Relaxed crystal structures

SmFeSi (P4/nmm), relaxed in r2SCAN:
{"group": "P4/nmm", "origin": 2, "cell": {"a": 4.124, "c": 6.711}, "sites": [["Sm", "2c", 0.25, 0.25, 0.3229], ["Fe", "2a", 0.75, 0.25, 0], ["Si", "2c", 0.25, 0.25, 0.8117]]}
